Relaxed structures: I4/m Hf5Te4(100) on Pca21 ZrO2(100)

2 cells of Hf5Te4(100) on 3 of ZrO2(100), with [001] along [011]; the film is strained by +1.0% and −4.9% in the plane and +1.7% along its normal. The learned potential PET-MAD placed the film on the substrate, for up to three pairs of terminations. DFT then relaxed up to 6 Å on each side of the interface, with the rest of the substrate held and the rest of the film rigid, and the same atoms of each slab alone.

The interface (30 Hf, 84 O, 24 Te and 42 Zr atoms), relaxed in r2SCAN+rVV10:
180
Lattice="5.0641 5.0854 0 -10.1283 5.0854 0 0 0 50.4" pbc="T T F"
O -5.038 3.837 7.332
O 0.026 3.836 7.332
O -5.038 8.922 7.332
O -7.619 6.23 7.515
O -2.555 6.23 7.515
O 2.509 6.23 7.515
Zr -3.848 2.555 8.282
Zr 1.216 2.555 8.282
Zr -3.848 7.64 8.282
Zr -6.298 5.036 8.438
Zr -1.233 5.036 8.438
Zr 3.831 5.036 8.438
O -2.325 3.485 9.137
O 2.74 3.485 9.137
O -2.325 8.57 9.137
O 0.097 1.267 9.393
O -4.967 6.352 9.393
O 0.097 6.352 9.393
O -4.953 3.8 9.93
O 0.111 3.8 9.93
O -4.953 8.885 9.93
O -7.363 5.948 10.26
O -2.299 5.948 10.26
O 2.765 5.948 10.26
Zr -1.213 2.543 10.879
Zr -6.277 7.628 10.879
Zr -1.213 7.629 10.879
Zr -8.939 5.065 11.166
Zr -3.875 5.065 11.166
Zr 1.19 5.065 11.166
O -2.859 3.311 11.762
O 2.206 3.311 11.762
O -2.859 8.397 11.762
O -0.178 1.264 12.18
O -5.242 6.349 12.18
O -0.178 6.349 12.18
O -5.248 3.803 12.501
O -0.184 3.803 12.501
O -5.248 8.888 12.501
O -7.954 5.795 12.972
O -2.889 5.795 12.972
O 2.175 5.795 12.972
Zr -3.885 2.551 13.508
Zr 1.179 2.551 13.508
Zr -3.885 7.636 13.508
Zr -6.244 5.094 13.833
Zr -1.179 5.094 13.833
Zr 3.885 5.094 13.833
O -2.175 3.252 14.369
O 2.889 3.252 14.369
O -2.175 8.337 14.369
O 0.195 1.272 14.896
O -4.869 6.357 14.896
O 0.195 6.357 14.896
O -4.869 3.814 15.081
O 0.195 3.814 15.081
O -4.869 8.9 15.081
O -7.239 5.795 15.608
O -2.175 5.795 15.608
O 2.889 5.795 15.608
Zr -1.179 2.551 16.145
Zr -6.244 7.636 16.145
Zr -1.179 7.636 16.145
Zr -8.949 5.094 16.469
Zr -3.885 5.094 16.469
Zr 1.179 5.094 16.469
O -2.889 3.252 17.005
O 2.175 3.252 17.005
O -2.889 8.337 17.005
O -0.195 1.272 17.532
O -5.259 6.357 17.532
O -0.195 6.357 17.532
O -5.259 3.814 17.717
O -0.195 3.814 17.717
O -5.259 8.9 17.717
O -7.954 5.795 18.244
O -2.889 5.795 18.244
O 2.175 5.795 18.244
Zr -3.885 2.551 18.78
Zr 1.179 2.551 18.78
Zr -3.885 7.636 18.78
Zr -6.244 5.094 19.105
Zr -1.179 5.094 19.105
Zr 3.885 5.094 19.105
O -2.175 3.252 19.641
O 2.889 3.252 19.641
O -2.175 8.337 19.641
O 0.183 1.26 20.104
O -4.857 6.332 20.132
O 0.17 6.355 20.143
O -4.858 8.893 20.346
O -4.872 3.793 20.412
O 0.222 3.806 20.413
O 2.831 5.856 20.836
O -7.258 5.843 20.877
O -2.18 5.8 20.898
Zr -1.177 2.551 21.41
Zr -6.222 7.633 21.388
Zr -1.138 7.593 21.453
Zr -8.975 5.108 21.709
Zr -3.848 5.024 21.758
Zr 1.242 5.055 21.798
O -2.828 3.269 22.388
O 2.437 3.485 22.435
O -2.763 8.456 22.361
O -0.22 1.235 22.591
O -5.185 6.304 22.7
O -0.106 6.328 22.792
O -5.207 8.86 22.966
O -0.197 3.704 23.149
O -5.206 3.775 23.172
O -2.788 5.846 23.518
O -8.063 6.064 23.478
O 2.261 5.821 23.574
Zr -3.871 7.593 23.961
Zr -3.764 2.442 24.122
Zr -6.427 5.242 24.226
Zr 3.33 4.26 24.349
Zr 0.529 1.995 24.37
Zr -1.123 5.02 24.429
O -5.742 7.321 25.046
O -2.85 9.034 25.021
O -2.051 3.267 25.221
O 1.769 3.336 25.226
O -0.482 0.511 25.262
O 0.288 6.164 25.399
Te -4.987 3.898 26.399
Te -2.851 6.473 26.453
Hf -5.681 6.559 27.006
Hf -7.732 4.246 27.076
Hf -2.328 3.911 27.331
Hf -0.255 6.299 27.436
Te -5.188 8.989 28.489
Te -8.011 6.684 28.584
Hf -5.457 4.195 29.183
Hf -2.964 6.739 29.206
Te -3.247 1.97 29.406
Te -0.72 4.516 29.613
Hf -8.214 4.446 30.54
Hf -5.732 6.941 30.533
Hf -3.171 4.384 31.167
Hf -0.592 6.964 31.164
Te -0.031 1.276 31.436
Te 2.505 3.824 31.436
Te -5.855 4.57 32.207
Te -3.323 7.112 32.207
Hf -2.695 1.402 32.42
Hf -0.163 3.945 32.42
Hf -7.797 6.549 33.059
Hf -5.265 9.091 33.059
Te -2.588 3.832 33.971
Te -0.056 6.375 33.971
Hf -0.409 1.655 34.52
Hf 2.123 4.198 34.52
Te -8.355 4.568 35.066
Te -5.823 7.11 35.066
Hf -3.151 1.855 35.979
Hf -0.619 4.398 35.979
Hf 1.88 1.909 36.614
Hf 4.412 4.452 36.614
Te -5.09 3.828 36.831
Te -2.558 6.37 36.831
Te -0.789 2.036 37.605
Te 1.744 4.578 37.605
Hf -7.795 3.993 37.841
Hf -5.263 6.536 37.841
Hf -2.706 3.981 38.471
Hf -0.174 6.524 38.471
Te -7.714 6.447 39.43
Te -5.182 8.99 39.43
Hf -5.468 4.203 39.856
Hf -2.935 6.746 39.856
Te -3.276 2.016 40.551
Te -0.744 4.558 40.551
Hf -8.054 4.253 41.218
Hf -5.521 6.796 41.218
Hf -3.319 4.594 41.801
Hf -0.787 7.137 41.801
Te -5.883 4.619 43.084
Te -3.35 7.162 43.084

The strained slab of I4/m Hf5Te4(100) alone (30 Hf and 24 Te atoms), relaxed in r2SCAN+rVV10:
54
Lattice="5.0641 5.0854 0 -10.1283 5.0854 0 0 0 30.24" pbc="T T F"
Te -5.066 3.755 6.577
Te -2.534 6.298 6.577
Hf -5.147 6.37 7.775
Hf -2.615 8.912 7.775
Hf -2.852 4.08 8.398
Hf -0.32 6.623 8.398
Te -7.693 6.376 9.083
Te -5.161 8.919 9.083
Hf -5.485 4.173 9.727
Hf -2.953 6.715 9.727
Te -3.233 1.923 10.222
Te -0.7 4.466 10.222
Hf -8.253 4.403 11.159
Hf -5.721 6.945 11.159
Hf -3.178 4.402 11.771
Hf -0.646 6.944 11.771
Te -0.035 1.253 12.023
Te 2.497 3.796 12.023
Te -5.87 4.554 12.808
Te -3.338 7.096 12.808
Hf -2.711 1.386 13.021
Hf -0.179 3.929 13.021
Hf -7.812 6.533 13.66
Hf -5.28 9.075 13.66
Te -2.604 3.816 14.572
Te -0.072 6.359 14.572
Hf -0.424 1.639 15.121
Hf 2.108 4.181 15.121
Te -8.371 4.551 15.667
Te -5.839 7.094 15.667
Hf -3.166 1.839 16.58
Hf -0.634 4.382 16.58
Hf 1.864 1.893 17.215
Hf 4.396 4.436 17.215
Te -5.105 3.812 17.431
Te -2.573 6.354 17.431
Te -0.804 2.02 18.206
Te 1.728 4.562 18.206
Hf -7.81 3.977 18.442
Hf -5.278 6.52 18.442
Hf -2.721 3.965 19.072
Hf -0.189 6.508 19.072
Te -7.729 6.431 20.031
Te -5.197 8.974 20.031
Hf -5.483 4.187 20.457
Hf -2.951 6.73 20.457
Te -3.291 2 21.152
Te -0.759 4.542 21.152
Hf -8.069 4.237 21.819
Hf -5.537 6.78 21.819
Hf -3.335 4.578 22.402
Hf -0.803 7.121 22.402
Te -5.898 4.603 23.684
Te -3.366 7.146 23.684
